Relaxed structures from a DFT study of an O vacancy near the interface of amorphous Al2O3 on amorphous SiO2

They can include metastable forms and reference structures, such as a clean host or a free molecule. Learned potentials proposed many of the starting structures, and made any amorphous part.

A periodic cell (Al104O295Si70, charge +2), relaxed in HSE06:
469
Lattice="11 11 0 -11 11 0 0 0 24.3453" pbc="T T T"
Al 2.332 19.44 0.024
Al 2.434 8.419 0.07
Al -5.644 11.988 0.142
Al 5.383 12.07 0.089
Al 2.482 13.906 0.136
Al 2.51 2.912 0.159
O 2.951 6.341 0.231
Si -3.892 7.403 0.245
O 2.833 17.345 0.177
Si 7.136 7.418 0.309
O 1.037 1.975 0.37
Si -2.128 5.141 0.418
O -6.857 8.716 0.359
O 4.224 8.765 0.355
O 1.032 12.944 0.358
Si -2.089 16.163 0.443
O -6.913 13.161 0.519
O 4.053 13.158 0.496
O -8.663 10.304 0.604
O 2.37 10.3 0.589
Al -4.967 15.826 0.631
Al 5.973 15.792 0.582
Al 0.849 11.208 0.744
Al -10.154 11.245 0.789
Al -0.488 13.809 0.848
Al -0.498 2.813 0.866
O -3.374 4.36 1.156
O -4.95 6.528 1.161
O 6.058 6.55 1.214
Al -1.17 7.747 1.244
O -2.923 8.293 1.243
O -1.528 12.507 1.184
O 9.429 12.551 1.226
O -3.323 15.355 1.191
Al -1.159 18.798 1.242
O 8.085 8.296 1.321
O -1.445 6.017 1.633
Al -7.199 10.022 1.607
Al 3.838 10.083 1.593
O -1.395 17.057 1.639
O 1.892 7.995 1.701
O -5.883 11.186 1.745
O 5.172 11.24 1.701
O 1.812 19.002 1.672
O 2.652 3.699 1.781
O 2.62 14.687 1.761
Al 2.365 17.331 1.908
Al 2.409 6.316 1.951
O -5.544 15.1 2.107
O 5.421 15.084 2.073
Al -6.816 13.948 2.194
Al 4.151 13.933 2.176
O -0.074 3.554 2.405
O -0.081 14.561 2.394
O 0.612 10.848 2.494
O -10.389 10.894 2.534
O -0.472 8.512 2.595
Al -2.498 12.255 2.555
Al 8.511 12.273 2.619
O -0.499 19.563 2.611
Al -3.599 9.091 2.823
O -3.518 10.833 2.769
O 7.492 10.845 2.807
O 1.197 5.54 2.949
Al -5.57 6.773 2.889
O -5.198 8.454 2.939
Al 7.407 9.104 2.875
Al 1.266 9.185 2.868
Al 1.237 20.21 2.867
Al -3.877 4.113 2.999
Al -0.681 5.145 2.998
Al 5.441 6.78 2.955
O 5.809 8.461 3.002
Al -3.861 15.104 3.031
Al -0.666 16.157 3.005
O 1.221 16.538 2.988
O -3.907 13.264 3.111
O 7.081 13.278 3.111
O 3.685 17.44 3.125
Al 1.528 3.696 3.2
O 3.697 6.437 3.207
O -7.952 9.87 3.179
O 3.082 9.9 3.165
Al 1.513 14.669 3.193
Al -5.078 11.858 3.262
Al 5.927 11.872 3.26
O -6.589 12.986 3.643
O 4.4 12.972 3.624
O -2.247 4.383 3.695
O -2.227 15.383 3.707
O 1.649 2.017 3.916
O -4.64 5.615 3.899
Al 0.311 11.861 3.907
O 1.643 12.983 3.89
Al 0.318 0.894 3.96
O -1.402 12.353 3.951
O 9.594 12.359 4.016
O -4.622 16.61 3.954
O -2.609 8.398 4.075
O 8.392 8.41 4.125
O -0.836 6.265 4.325
Al -0.803 7.992 4.328
O -0.84 17.288 4.323
Al -0.811 19.017 4.342
O 2.77 4.077 4.444
O 2.769 15.044 4.421
O 0.983 8.556 4.51
O 0.956 19.597 4.511
Al -7.154 10.302 4.681
Al 3.865 10.29 4.682
O -5.465 10.825 4.675
O 5.547 10.836 4.678
Al 3.004 16.751 4.687
Al 3.037 5.76 4.791
Al -7.852 13.348 5.002
Al 3.148 13.323 4.977
Al -1.881 5.191 5.346
Al -1.867 16.207 5.348
O 0.239 10.889 5.444
Al -1.604 13.392 5.373
O -0.131 14.325 5.391
Al -1.603 2.377 5.452
O -0.141 3.314 5.452
O -10.759 10.915 5.493
O -7.448 8.821 5.617
O 3.562 8.814 5.625
O -8.021 11.541 5.613
O 2.986 11.534 5.603
Al -4.8 5.953 5.72
O 4.38 16.706 5.742
O 4.41 5.727 5.834
Al -3.125 8.212 5.781
Al 7.898 8.223 5.829
Al -4.774 16.948 5.778
Al 1.868 19.359 5.943
O -3.019 6.393 5.979
Al 1.875 8.334 5.965
O -2.989 17.398 6.028
O 1.963 17.606 6.01
O -2.635 3.658 6.088
O 1.992 6.596 6.126
O -3.045 10.031 6.101
O 7.981 10.046 6.138
O -2.616 14.661 6.076
O -4.915 7.733 6.153
O 6.116 7.734 6.195
O -1.17 8.349 6.171
Al -4.511 11.027 6.216
Al 6.506 11.035 6.217
O -1.152 19.341 6.206
Al -1.324 10.424 6.406
Al 9.695 10.446 6.469
Al -9.408 11.155 6.62
Al 1.579 11.153 6.576
O -4.446 12.669 6.572
O 6.543 12.678 6.57
O -0.714 5.492 6.727
O -1.52 12.237 6.694
O -7.483 13.975 6.701
O 3.517 13.961 6.689
O -0.67 16.491 6.715
O 9.479 12.245 6.784
Al -6.283 8.534 6.89
Al 4.732 8.535 6.899
Al -0.041 14.915 7.007
O -4.907 15.593 7.021
O 6.066 15.609 6.978
Al -0.049 3.938 7.058
Al -3.905 14.163 7.136
Al 7.063 14.179 7.137
Al 4.312 15.567 7.187
Al 4.332 4.561 7.269
O -5.416 10.005 7.265
O 5.601 10.01 7.263
O -9.312 9.502 7.364
O 1.687 9.521 7.352
Al -1.191 6.922 7.605
Al -1.178 17.914 7.608
O 1.264 1.462 7.731
O 1.526 4.241 7.702
O 1.248 12.454 7.702
O 1.527 15.243 7.671
Al 1.8 16.96 7.669
Al 1.831 5.951 7.839
O -0.915 10.487 8.152
O 10.133 10.488 8.206
Al 2.496 13.83 8.225
O 3.5 16.949 8.195
Al 2.505 2.822 8.254
O 3.536 5.892 8.326
Al -0.537 12.309 8.279
O -0.891 14.101 8.349
Al -0.498 1.326 8.356
O -0.896 3.127 8.422
O 0.453 6.969 8.464
O -2.253 8.117 8.501
O -7.013 8.743 8.531
O 4.006 8.776 8.54
O 0.498 17.917 8.462
O -2.205 19.12 8.536
O -2.321 5.693 8.728
O -2.297 16.697 8.703
O -3.665 14.279 8.943
O 7.269 14.285 8.947
Al -8.585 9.356 9.039
Al 2.427 9.386 9.004
Al -5.315 9.607 9
Al 5.73 9.612 8.995
O -6.763 14.643 8.988
O 4.208 14.724 8.988
Al -2.102 9.714 9.188
Al 8.954 9.71 9.244
Al -2.115 4.042 9.329
O -3.708 10.399 9.327
O 7.335 10.381 9.331
Al -2.056 15.049 9.285
Al -3.263 7 9.397
Al -3.245 18 9.388
O -4.783 7.917 9.613
O 6.236 7.916 9.618
O 5.078 11.14 9.717
O -5.982 11.08 9.755
Al -5.18 14.642 9.839
O 1.959 13.713 9.922
Al 5.779 14.641 9.884
Al 3.761 16.468 9.929
O 1.941 2.721 9.953
O -8.603 10.822 10.005
O 2.425 10.858 9.993
Al 3.724 5.346 10.106
O -0.232 12.022 10.136
O -0.17 1.038 10.19
O 1.765 5.457 10.165
Al 0.682 6.879 10.239
Al 0.748 17.797 10.229
O 1.9 8.219 10.297
O 1.898 16.409 10.257
O -5.383 16.288 10.387
O 5.603 16.304 10.385
O 1.902 19.167 10.354
Al -4.377 11.623 10.545
Al 6.694 11.627 10.521
Al 1.495 12.227 10.704
O -1.489 9.833 10.794
Al -9.43 12.235 10.824
O -1.315 15.135 10.842
O 9.525 9.871 10.858
O 8.294 12.23 10.919
O -1.564 4.128 10.951
O -2.75 12.176 10.982
O -3.226 6.753 11.133
O 4.023 6.885 11.1
Al -7.018 10.788 11.146
Al 4.036 10.817 11.076
O -5.123 13.397 11.116
O -3.181 17.724 11.11
O 4.029 17.885 11.075
Al 5.885 6.947 11.205
Al -5.129 6.983 11.212
O -0.675 7.225 11.201
Si -1.386 11.368 11.189
Si 9.651 11.421 11.212
O 5.914 13.431 11.195
O -0.614 18.172 11.172
Al 1.552 3.955 11.275
Al 1.627 14.914 11.314
Si 2.946 7.985 11.597
O 3.32 4.173 11.711
Si 2.938 18.936 11.667
O 3.676 9.339 11.894
O 5.86 10.851 11.936
O -7.369 9.303 11.958
O -5.236 10.904 11.974
O 3.289 14.873 11.963
Si -1.954 7.07 12.147
O -7.939 11.98 12.078
O 3.21 11.969 12.126
O 0.949 13.303 12.123
Si -1.893 18.008 12.114
O 0.911 2.394 12.187
O -3.507 15.01 12.235
Si -1.918 15.253 12.326
Si -2.016 4.29 12.478
O -3.62 4.057 12.608
O 0.867 4.973 12.55
Si -4.63 13.96 12.617
O 0.889 15.869 12.623
O 2.013 7.382 12.744
O -0.787 11.558 12.69
O 10.169 11.644 12.723
O 6.064 7.708 12.781
O -4.998 7.774 12.775
Si 6.347 13.868 12.751
O 2.121 18.217 12.846
O -1.735 16.683 13.02
O -1.8 5.764 13.081
O -2.43 8.261 13.137
O -2.344 19.166 13.136
Si -0.257 12.999 13.185
Si -0.247 2.042 13.306
Si 3.66 4.029 13.312
O -1.384 14.096 13.285
O -1.327 3.205 13.425
O -5.74 14.856 13.38
Si 1.602 5.999 13.509
Si 6.209 11.11 13.49
Si -4.945 11.249 13.526
O 6.914 12.57 13.539
O -4.188 12.695 13.526
Si 3.571 14.804 13.525
Si 1.6 16.876 13.627
Si 3.371 11.779 13.697
Si -7.791 12.104 13.71
O 5.127 14.45 13.669
Si 7.164 8.301 13.786
Si -3.93 8.429 13.773
O -7.936 13.686 14.018
O 2.986 5.301 14.07
O 7.015 9.905 14.114
O -4.128 10.019 14.134
O 4.769 11.292 14.246
O -6.381 11.506 14.215
O 2.929 13.35 14.35
O 2.901 16.05 14.291
O -8.904 11.198 14.428
O 2.159 11.113 14.534
O 0.568 6.508 14.643
O 0.256 12.956 14.72
O 0.147 1.774 14.843
O 0.62 17.389 14.781
O 7.095 7.598 15.238
O -4.005 7.715 15.232
Si 1.658 12.487 15.242
Si -9.985 11.619 15.552
O 0.183 21.348 16.043
Si 0.049 6.506 16.13
Si -0.061 17.517 16.224
O -1.105 5.392 16.481
O -1.198 16.389 16.465
O -0.712 18.98 16.469
O -0.611 7.924 16.63
Si 6.897 7.743 16.825
Si -4.198 7.848 16.809
O -9.226 12.242 16.812
O 1.765 12.458 16.796
O 1.299 6.22 17.078
O 5.374 7.355 17.209
O 7.19 9.318 17.244
Si -0.306 20.355 17.217
O -5.613 7.25 17.269
O -3.919 9.386 17.301
O 1.104 17.323 17.315
O -3.191 6.746 17.501
O 8.121 12.167 17.464
O -3.293 17.534 17.547
O 1.763 3.715 17.612
Si -2.187 5.534 17.652
O -2.594 11.906 17.844
O 1.742 14.82 17.763
Si -2.184 16.38 17.759
O -2.795 4.061 17.939
O -2.702 14.815 17.918
O 3.127 8.227 17.993
O -7.7 8.477 17.985
O 9.49 10.031 18.034
Si 7.982 10.558 17.983
Si 1.879 2.187 18.084
Si 1.956 5.213 18.133
Si -0.751 8.241 18.207
Si 1.856 13.289 18.182
O 3.504 5.635 18.251
Si 4.249 7.088 18.297
Si -3.051 10.371 18.293
Si 1.82 16.331 18.338
Si -6.787 7.188 18.354
O 3.366 16.8 18.35
O 0.781 20.054 18.354
Si 7.971 13.479 18.462
O -1.766 9.404 18.577
Si -2.862 13.361 18.655
O 3.289 12.941 18.827
O -7.688 12.958 18.791
O -1.127 6.636 18.867
O 0.632 8.623 18.862
Si -8.783 9.057 19.035
O -1.351 16.94 19.033
Si 2.194 8.885 19.121
O 6.477 13.262 19.077
O 0.749 1.787 19.188
O 2.502 10.45 19.183
O 0.74 12.734 19.212
O -4.392 13.15 19.175
O 7.264 10.761 19.427
O 1.099 5.351 19.521
O -8.441 10.545 19.488
O -1.98 2.367 19.698
O -3.882 10.612 19.662
O 4.798 7.217 19.829
O 1.052 16.303 19.766
O -6.254 7.307 19.891
Si 3.293 11.686 19.857
Si -7.706 11.874 19.995
Si 6.295 11.923 20.017
O -1.891 13.406 19.96
O 4.812 11.308 20.093
Si -0.27 5.868 20.179
Si -4.687 11.922 20.205
Si -0.413 16.75 20.338
O 2.317 19.068 20.318
O -6.219 11.513 20.365
O -1.426 4.789 20.46
O 2.482 8.112 20.493
Si 0.788 1.604 20.813
Si 0.811 12.386 20.817
Si -1.514 3.258 20.977
Si -7.356 7.52 21.078
Si 3.831 7.483 21.108
O 2.39 12.118 21.149
O -8.627 12.495 21.199
O -1.26 15.684 21.205
O -0.102 11.149 21.265
Si -1.339 14.105 21.327
O 0.028 0.332 21.403
O -0.008 2.877 21.427
O -0.184 17.951 21.352
O 0.02 6.68 21.494
O 6.61 12.343 21.511
O 0.195 13.642 21.602
O -4.294 12.394 21.664
O 3.355 17.183 21.912
O 3.508 6.166 21.957
O -0.963 8.921 22.026
O -6.763 8.637 22.078
O 4.474 8.607 22.054
O -1.093 20.166 22.068
O -2.578 3.071 22.171
Si -0.897 10.457 22.511
Si 0.066 7.833 22.648
Si 10.102 10.678 22.57
O -2.271 13.674 22.562
Si -0.086 18.992 22.578
O -2.379 11.054 22.732
O 8.724 11.502 22.708
Si 7.663 12.705 22.664
Si -3.236 12.415 22.867
O 1.449 19.384 22.908
O 1.57 8.292 22.955
O 2.474 15.061 23.242
O 2.512 4.085 23.276
Si 3.492 5.348 23.349
Si 3.403 16.361 23.301
Si -5.978 9.147 23.36
Si 5.134 9.188 23.374
O -5.887 10.717 23.372
O 5.197 10.759 23.355
O -4.571 8.35 23.513
O 6.538 8.413 23.58
O -5.995 15.855 23.645
O 4.931 15.913 23.604
O -3.003 6.227 23.877
O -0.149 10.485 23.919
O -3.024 17.216 23.927
O 6.809 12.948 24.009
O -0.646 18.49 24.005
O -0.227 21.566 24.014
O -0.528 7.383 24.064
O -1.059 4.131 24.201
O -4.081 12.645 24.216
O -0.99 15.186 24.237

A periodic cell (Al104O295Si70, charge +1, net moment 1 μB), relaxed in HSE06:
469
Lattice="11 11 0 -11 11 0 0 0 24.3453" pbc="T T T"
Al 2.385 8.439 0.061
Al -5.657 12.012 0.123
Al 5.384 12.014 0.128
Al 2.368 19.427 0.06
Al 2.492 2.922 0.151
O 2.883 6.352 0.211
Al 2.511 13.902 0.153
O 2.868 17.341 0.219
Si -3.883 7.438 0.281
Si 7.119 7.409 0.256
O 1.035 1.972 0.37
Si -2.119 5.175 0.431
O -6.835 8.727 0.352
O 4.191 8.731 0.364
O 1.047 12.946 0.369
Si -2.117 16.138 0.414
O -6.933 13.17 0.512
O 4.097 13.167 0.506
O -8.66 10.301 0.608
O 2.386 10.311 0.615
Al -5.013 15.82 0.598
Al 5.983 15.843 0.601
Al -10.165 11.234 0.754
Al 0.88 11.219 0.805
Al -0.495 2.822 0.857
Al -0.483 13.8 0.859
O -3.367 4.371 1.153
O 6.059 6.543 1.185
O -4.947 6.563 1.198
Al -1.158 7.782 1.249
O -1.551 12.529 1.209
O 9.464 12.523 1.197
O -3.364 15.353 1.153
Al -1.158 18.758 1.219
O -2.914 8.32 1.279
O 8.083 8.299 1.252
Al -7.193 10.043 1.601
Al 3.841 10.027 1.625
O -1.427 17.026 1.62
O -1.456 6.055 1.655
O 1.869 8.008 1.704
O -5.87 11.203 1.73
O 5.148 11.205 1.735
O 1.856 19.002 1.704
O 2.633 3.708 1.773
O 2.641 14.674 1.779
Al 2.386 6.325 1.942
Al 2.385 17.329 1.95
O -5.571 15.106 2.086
O 5.429 15.115 2.086
Al 4.179 13.94 2.189
Al -6.838 13.951 2.188
O -0.089 3.554 2.408
O -0.073 14.544 2.401
O -10.406 10.87 2.506
O 0.634 10.864 2.543
O -0.476 8.532 2.619
Al -2.496 12.266 2.59
Al 8.508 12.265 2.575
O -0.493 19.525 2.591
Al 7.409 9.093 2.836
O -3.517 10.842 2.795
O 7.494 10.836 2.787
O 1.188 5.542 2.95
Al -5.567 6.782 2.941
Al 5.434 6.776 2.926
Al -3.595 9.1 2.858
Al 1.262 9.188 2.897
Al 1.242 20.202 2.871
Al -3.876 4.113 3.005
Al -0.686 5.155 2.997
O -5.196 8.463 2.984
O 5.803 8.461 2.954
Al -3.873 15.11 3.005
Al -0.676 16.144 2.987
O 1.198 16.529 2.955
O -3.919 13.273 3.106
O 7.083 13.272 3.09
Al 1.512 3.692 3.197
O 3.688 6.436 3.188
O -7.944 9.89 3.175
O 3.077 9.873 3.193
Al 1.525 14.683 3.202
O 3.687 17.441 3.195
Al -5.082 11.867 3.262
Al 5.929 11.862 3.267
O -6.595 12.99 3.634
O 4.417 12.985 3.642
O -2.249 4.391 3.691
O -2.241 15.386 3.682
Al 0.31 0.882 3.926
O 1.646 2.002 3.893
O -4.642 5.607 3.942
Al 0.322 11.88 3.948
O 1.654 13.001 3.914
O -4.634 16.61 3.931
O -1.402 12.348 3.985
O 9.589 12.357 3.978
O -2.609 8.392 4.102
O 8.384 8.386 4.09
O -0.837 6.265 4.335
Al -0.804 7.992 4.346
O -0.836 17.264 4.319
Al -0.811 18.992 4.326
O 2.758 4.069 4.436
O 2.773 15.067 4.44
O 0.98 8.549 4.532
O 0.965 19.556 4.508
Al -7.145 10.292 4.682
Al 3.865 10.287 4.7
O -5.462 10.842 4.684
O 5.549 10.83 4.685
Al 3.035 5.751 4.779
Al 3.036 16.752 4.78
Al -7.857 13.337 4.989
Al 3.154 13.338 5.001
Al -1.877 5.183 5.347
Al -1.871 16.186 5.339
Al -1.601 2.367 5.421
O -0.137 3.305 5.421
Al -1.595 13.366 5.42
O -0.131 14.305 5.42
O -10.762 10.896 5.455
O 0.246 10.892 5.471
O -7.449 8.803 5.604
O 3.564 8.804 5.632
O -8.021 11.534 5.599
O 2.99 11.532 5.613
O 4.409 5.701 5.82
Al -4.783 5.933 5.771
Al -3.113 8.209 5.81
Al 7.891 8.208 5.803
O 4.4 16.712 5.838
Al -4.778 16.934 5.763
O -3.001 6.383 6.019
Al 1.88 8.325 5.98
O -2.997 17.382 6.012
Al 1.865 19.331 5.958
O -2.636 3.642 6.065
O 1.999 6.584 6.12
O -3.035 10.032 6.12
O 7.974 10.03 6.111
O -2.627 14.644 6.057
O 1.991 17.589 6.111
O -4.897 7.722 6.163
O 6.108 7.723 6.166
O -1.165 8.342 6.188
Al -4.505 11.027 6.231
Al 6.507 11.024 6.228
O -1.165 19.336 6.181
Al -1.312 10.42 6.438
Al 9.69 10.423 6.439
Al -9.416 11.146 6.587
Al 1.593 11.145 6.599
O -4.437 12.661 6.621
O 6.556 12.662 6.599
O -0.707 5.467 6.726
O -1.511 12.225 6.743
O 9.485 12.226 6.745
O -7.481 13.958 6.687
O 3.513 13.96 6.703
O -0.703 16.472 6.722
Al -6.281 8.515 6.875
Al 4.738 8.52 6.9
Al -0.032 3.913 7.032
Al -0.033 14.916 7.03
O -4.902 15.586 7.019
O 6.085 15.585 7.03
Al -3.886 14.165 7.156
Al 7.098 14.16 7.155
Al 4.337 4.541 7.262
O -9.316 9.506 7.344
O -5.421 9.988 7.253
O 5.606 9.992 7.27
Al 4.325 15.543 7.276
O 1.693 9.508 7.362
Al -1.197 6.894 7.609
Al -1.188 17.902 7.61
O 1.26 1.448 7.705
O 1.536 4.223 7.686
O 1.264 12.442 7.72
O 1.53 15.226 7.697
Al 1.834 5.933 7.827
Al 1.83 16.939 7.814
Al 2.509 2.801 8.242
O -0.895 10.469 8.181
O 10.113 10.472 8.181
Al -0.5 1.303 8.331
O 3.535 5.867 8.323
Al -0.503 12.298 8.326
Al 2.5 13.804 8.264
O 3.52 16.855 8.34
O -0.885 3.098 8.381
O -0.878 14.093 8.378
O 0.458 6.946 8.454
O -2.262 8.098 8.499
O -7.015 8.723 8.509
O 4.003 8.746 8.532
O 0.463 17.948 8.456
O -2.244 19.109 8.512
O -2.297 5.681 8.746
O -2.269 16.688 8.766
Al -8.579 9.364 9.007
Al 2.435 9.376 9.017
Al -5.316 9.578 8.99
Al 5.708 9.601 9.009
O -3.633 14.3 8.956
O 7.336 14.28 8.96
O -6.745 14.621 8.973
O 4.226 14.607 9.001
Al -2.098 9.691 9.195
Al 8.926 9.702 9.221
Al -2.045 4.034 9.336
O -3.708 10.366 9.305
O 7.314 10.383 9.34
Al -3.266 6.981 9.406
Al -2.013 15.038 9.35
Al -3.252 17.989 9.411
O -4.792 7.892 9.623
O 6.226 7.909 9.627
O -5.974 11.079 9.715
O 5.049 11.107 9.734
Al -5.164 14.644 9.826
Al 5.814 14.63 9.847
O 1.941 2.704 9.938
O -8.592 10.829 9.974
O 2.423 10.844 9.985
O 1.904 13.702 9.962
Al 3.726 5.318 10.105
Al 3.695 16.31 10.129
O -0.181 1.024 10.171
O 1.762 5.433 10.175
Al 0.683 6.856 10.228
O -0.186 11.999 10.176
O 1.747 16.428 10.202
Al 0.678 17.857 10.233
O 1.898 8.192 10.296
O 1.893 19.185 10.298
O -5.373 16.283 10.384
O 5.599 16.265 10.41
Al -4.363 11.617 10.493
Al 6.659 11.631 10.535
O -1.512 9.829 10.807
O 9.519 9.854 10.828
Al -9.432 12.218 10.805
Al 1.551 12.206 10.813
O -1.306 4.134 10.901
O -2.732 12.193 10.883
O 8.279 12.203 10.949
O -1.188 15.118 10.895
O -3.22 6.725 11.137
O 4.011 6.848 11.106
Al -7 10.793 11.108
Al 4.013 10.812 11.12
O -5.089 13.386 11.087
O 5.91 13.405 11.134
O -3.218 17.73 11.141
O 3.996 17.84 11.122
Al -5.151 6.944 11.216
Al 5.865 6.955 11.217
O -0.672 7.229 11.18
Si -1.387 11.372 11.168
Si 9.645 11.398 11.201
O -0.677 18.223 11.188
Al 1.553 3.933 11.275
Al 1.487 14.935 11.282
Si 2.941 7.958 11.597
Si 2.92 18.95 11.614
O 3.351 4.135 11.671
O 3.282 15.107 11.723
O -7.331 9.291 11.885
O 3.693 9.297 11.869
O -5.205 10.894 11.93
O 5.778 10.922 11.962
Si -1.94 7.048 12.136
O 3.044 11.918 12.117
O -7.922 11.956 12.065
Si -1.943 18.051 12.147
O 0.941 2.352 12.181
O 0.909 13.296 12.222
O -3.385 14.938 12.194
O -3.462 3.998 12.338
Si -1.87 4.27 12.405
Si -1.813 15.265 12.383
O 0.94 4.925 12.608
Si -4.549 13.934 12.573
Si 6.395 13.95 12.642
O 0.867 15.896 12.629
O -0.887 11.564 12.696
O 10.195 11.602 12.705
O 2.014 7.361 12.757
O -4.983 7.744 12.779
O 6.021 7.745 12.786
O 1.984 18.322 12.751
O -1.727 5.735 13.049
O -1.752 16.722 13.044
O -2.41 8.221 13.144
O -2.412 19.22 13.153
Si -0.218 1.994 13.296
Si 3.743 4.011 13.261
Si -0.286 12.942 13.283
O -5.655 14.85 13.316
Si 3.645 14.984 13.317
O -1.279 3.173 13.398
O -1.283 14.165 13.424
O 5.245 14.81 13.386
Si 1.696 5.96 13.54
Si -4.905 11.226 13.481
Si 6.081 11.226 13.518
O -4.13 12.664 13.486
O 6.822 12.676 13.546
Si 1.6 16.954 13.565
Si -7.747 12.096 13.692
Si 3.236 12.061 13.732
Si -3.913 8.397 13.775
Si 7.089 8.395 13.79
O 3.125 5.304 14.022
O -7.857 13.682 13.985
O -4.092 10.002 14.097
O 6.901 10 14.108
O 3.055 13.633 14.054
O 3.006 16.26 14.086
O -6.335 11.488 14.181
O 4.638 11.454 14.224
O -8.853 11.213 14.45
O 2.138 11.157 14.55
O 0.619 17.432 14.733
O 0.153 1.737 14.836
O 0.767 6.402 14.769
O 0.022 12.59 14.854
O -3.971 7.729 15.251
O 7.032 7.736 15.266
Si 1.029 11.622 15.595
Si -9.907 11.673 15.588
Si 0.063 6.604 16.167
Si -0.052 17.569 16.173
O 0.316 21.425 16.202
O -0.44 8.19 16.27
O -1.198 5.638 16.422
O -1.262 16.517 16.428
O -0.641 19.056 16.425
O -9.117 12.437 16.744
Si -4.153 7.889 16.835
Si 6.859 7.925 16.85
O 1.57 12.172 16.962
O -3.884 9.482 17.234
O 1.121 17.271 17.23
O 1.135 6.395 17.335
O -5.601 7.324 17.261
O 5.378 7.412 17.256
Si -0.266 9.399 17.276
O 7.1 9.508 17.258
Si -0.295 20.386 17.271
O -2.909 12.312 17.52
O -3.174 6.847 17.59
O 8.185 12.27 17.557
O 1.636 14.717 17.618
O -3.229 17.825 17.607
O 1.733 3.835 17.688
Si -2.139 5.626 17.755
O -1.513 10.21 17.774
Si -2.188 16.613 17.762
O -2.749 4.106 17.905
O -7.836 8.268 17.907
Si -3.066 10.711 17.947
O 3.2 8.443 17.968
O 9.451 10.044 18.024
Si 7.979 10.673 18.03
O -2.853 15.114 17.966
Si 1.905 2.29 18.086
Si 1.77 13.231 18.181
Si 1.838 16.227 18.195
O 3.406 16.644 18.199
Si 1.867 5.321 18.285
O 3.414 5.795 18.282
Si -6.807 7.075 18.279
Si 4.216 7.211 18.317
O 0.738 9.17 18.461
Si 8.055 13.605 18.539
O 0.7 19.994 18.468
Si -3.024 13.612 18.57
O -7.669 13.047 18.815
O 3.245 13.015 18.788
O -1.233 6.144 18.997
Si -8.79 9.003 18.974
O -1.239 17.137 18.972
O 0.782 1.733 19.133
Si 2.234 9.077 19.079
O -8.331 10.524 19.122
O -4.481 13.332 19.247
O 6.565 13.394 19.176
O 0.71 12.773 19.313
O 2.617 10.57 19.437
O -3.662 10.819 19.45
O 7.282 10.862 19.492
O 1.113 5.302 19.723
O 1.107 16.234 19.65
O -1.905 2.498 19.796
O -6.325 7.199 19.834
Si -7.649 11.785 19.833
O -1.947 13.476 19.795
O 4.708 7.336 19.869
Si 3.341 11.899 19.963
O -6.143 11.393 20.128
Si -4.647 11.952 20.105
Si 6.369 12.063 20.102
O 4.856 11.55 20.194
Si -0.335 5.782 20.301
Si -0.317 16.769 20.252
O 2.311 8.117 20.368
O 2.362 19.182 20.36
Si 0.825 1.426 20.742
Si 0.825 12.478 20.921
O -1.284 15.736 21.018
O -1.286 4.735 21.066
Si -7.338 7.519 21.068
Si 3.655 7.541 21.093
O -8.599 12.181 21.108
O -0.077 0.199 21.246
Si -1.361 3.154 21.189
O 2.436 12.424 21.224
Si -1.475 14.179 21.196
O -0.04 6.883 21.402
O 0.139 11.125 21.431
O 0.038 17.822 21.387
O 0.169 2.698 21.479
O -4.346 12.215 21.633
O 6.675 12.436 21.61
O -0.014 13.633 21.654
O 3.379 6.207 21.934
O 3.342 17.206 21.937
O -6.639 8.604 22.034
O -1.015 19.995 22.043
O 4.274 8.66 22.072
O -1.07 9.036 22.135
O -2.57 13.928 22.349
O -2.306 2.763 22.429
Si 10.105 10.53 22.491
Si -0.006 7.909 22.636
Si -0.836 10.55 22.611
Si 0.035 18.889 22.59
O 8.633 11.16 22.696
O -2.211 11.364 22.735
Si -3.293 12.549 22.791
Si 7.75 12.501 22.795
O 1.51 8.369 22.945
O 1.543 19.359 22.921
O 2.491 4.081 23.258
Si 3.429 5.374 23.32
O 2.492 15.068 23.267
Si 3.417 16.374 23.321
Si -5.956 9.163 23.353
Si 5.059 9.164 23.359
O -5.923 10.735 23.367
O 5.16 10.733 23.363
O 6.455 8.351 23.51
O -4.531 8.413 23.557
O -6.042 15.916 23.61
O 4.952 15.935 23.612
O -3.018 6.252 23.902
O -3.006 17.224 23.888
O -0.16 21.558 23.906
O -0.53 18.417 24.028
O -0.546 7.39 24.06
O -0.183 10.466 24.065
O -4.138 12.745 24.144
O 6.91 12.736 24.148
O -1.021 4.186 24.24
O -1.034 15.135 24.215
